Relaxed structures: Im-3m Na(110) on Fd-3m Gd2Sn2O7(110)

6 cells of Na(110) on 1 of Gd2Sn2O7(110), with [1-1-1] along [1-10]; the film is strained by +1.8% and +1.8% in the plane and −1.3% along its normal. The learned potential PET-MAD placed the film on the substrate, for up to three pairs of terminations. DFT then relaxed up to 6 Å on each side of the interface, with the rest of the substrate held and the rest of the film rigid, and the same atoms of each slab alone.

The interface (Gd20Na24O70Sn20), relaxed in r2SCAN+rVV10:
134
Lattice="7.375 0 0 0 10.4299 0 0 0 43.2" pbc="T T F"
O 1.717 2.606 7.088
O 5.655 2.608 7.088
Sn 7.374 3.713 7.346
Gd 3.686 3.908 7.394
O 1.496 5.179 7.51
O 5.879 5.178 7.511
O 3.687 5.889 8.744
O 0 7.39 9.048
O 3.686 10.334 9.034
Gd 1.851 1.314 9.116
Gd 5.525 1.315 9.114
Sn 1.758 6.423 9.08
Sn 5.617 6.423 9.08
O 7.374 0.163 9.202
O 3.686 2.787 9.162
O -0.001 2.985 9.19
O 2.146 7.835 10.498
O 5.227 7.836 10.498
O 1.62 5.188 10.671
O 5.757 5.188 10.671
Gd 0 9.181 10.817
Sn 3.687 9.184 10.773
Sn 0.001 3.899 10.959
Gd 3.689 3.805 11.064
O 1.586 2.621 11.233
O 5.789 2.622 11.235
O 2.111 10.4 11.233
O 5.262 10.401 11.234
O 0 0.397 12.753
Sn 1.844 1.304 12.753
Sn 5.531 1.304 12.753
O 3.688 2.21 12.753
O 0 4.818 12.753
O 3.688 5.215 12.753
Gd 1.844 6.519 12.753
Gd 5.531 6.519 12.753
O 0 7.822 12.753
O 3.688 8.22 12.753
O 2.125 0 14.316
O 5.25 0 14.316
O 1.563 2.608 14.316
O 5.812 2.608 14.316
Sn 0 3.911 14.597
Gd 3.688 3.911 14.597
Gd 0 9.126 14.597
Sn 3.688 9.126 14.597
O 1.563 5.215 14.878
O 5.812 5.215 14.878
O 2.125 7.822 14.878
O 5.25 7.822 14.878
O 0 0 16.441
Gd 1.844 1.304 16.441
Gd 5.531 1.304 16.441
O 3.688 2.608 16.441
O 0 3.005 16.441
O 3.688 5.612 16.441
Sn 1.844 6.519 16.441
Sn 5.531 6.519 16.441
O 0 7.425 16.441
O 3.688 10.033 16.441
O 1.563 5.215 18.003
O 5.812 5.215 18.003
O 2.125 7.822 18.003
O 5.25 7.822 18.003
Sn 0 3.911 18.284
Gd 3.688 3.911 18.284
Gd 0 9.126 18.284
Sn 3.688 9.126 18.284
O 2.125 0 18.565
O 5.25 0 18.565
O 1.563 2.608 18.565
O 5.812 2.608 18.565
O 0 0.395 20.131
Sn 1.846 1.298 20.117
Sn 5.525 1.305 20.092
O 3.68 2.205 20.101
O 7.351 4.807 20.141
O 3.707 5.259 20.073
Gd 1.851 6.518 20.092
O 0.038 7.827 20.117
Gd 5.553 6.547 20.174
O 3.649 8.221 20.188
O 5.823 2.628 21.641
O 2.141 10.372 21.632
O 5.245 10.407 21.608
O 1.493 2.592 21.676
Gd 3.707 3.927 21.88
Gd 0.024 9.201 21.919
Sn 7.347 3.931 22.026
Sn 3.712 9.106 22.094
O 1.535 5.204 22.232
O 5.857 5.273 22.346
O 5.38 7.865 22.255
O 2.14 7.82 22.495
Gd 5.499 1.271 23.573
O 3.68 2.593 23.574
Gd 1.836 1.271 23.681
O 3.675 5.353 23.674
O 7.349 10.414 23.768
O 7.33 2.983 23.938
Sn 1.904 6.316 23.879
O 3.723 10.157 23.868
Sn 5.432 6.584 23.955
O 0.128 7.074 24.378
Gd 3.549 3.676 25.442
Na 7.044 9.03 25.404
O 2.253 1.853 25.813
O 5.31 1.886 25.824
O 2.135 5.519 25.767
O 5.53 4.794 25.89
Na 3.689 0.109 26.046
Sn 6.9 3.24 25.965
Na 0.097 6.093 26.54
Na 3.997 6.508 26.755
Na 1.515 1.795 27.847
Na 5.346 1.639 28.067
Na 5.686 8.235 30.04
Na 2.031 8.19 30.159
Na 0.776 4.559 30.359
Na 4.45 4.57 30.394
Na 3.339 1.08 30.773
Na 7.082 1.038 30.862
Na 2.073 2.829 33.401
Na 5.761 2.829 33.401
Na 3.303 6.306 33.401
Na 6.99 6.306 33.401
Na 0.844 9.782 33.401
Na 4.532 9.782 33.401
Na 3.303 1.095 36.319
Na 6.99 1.095 36.319
Na 0.844 4.571 36.319
Na 4.532 4.571 36.319
Na 2.074 8.048 36.319
Na 5.761 8.048 36.319

The strained slab of Im-3m Na(110) alone (Na24), relaxed in r2SCAN+rVV10:
24
Lattice="7.375 0 0 0 10.4299 0 0 0 22.4" pbc="T T F"
Na 3.291 6.278 6.843
Na 6.974 6.274 6.838
Na 0.828 9.743 6.849
Na 4.523 9.752 6.849
Na 2.057 2.796 6.857
Na 5.74 2.792 6.853
Na 3.308 1.07 9.723
Na 6.992 1.072 9.721
Na 0.834 4.553 9.723
Na 4.52 4.551 9.72
Na 2.076 8.024 9.721
Na 5.764 8.025 9.717
Na 2.061 2.805 12.644
Na 5.749 2.805 12.644
Na 3.291 6.282 12.644
Na 6.978 6.282 12.644
Na 0.832 9.758 12.644
Na 4.52 9.758 12.644
Na 3.291 1.071 15.562
Na 6.978 1.071 15.562
Na 0.833 4.548 15.562
Na 4.52 4.548 15.562
Na 2.062 8.024 15.562
Na 5.749 8.024 15.562
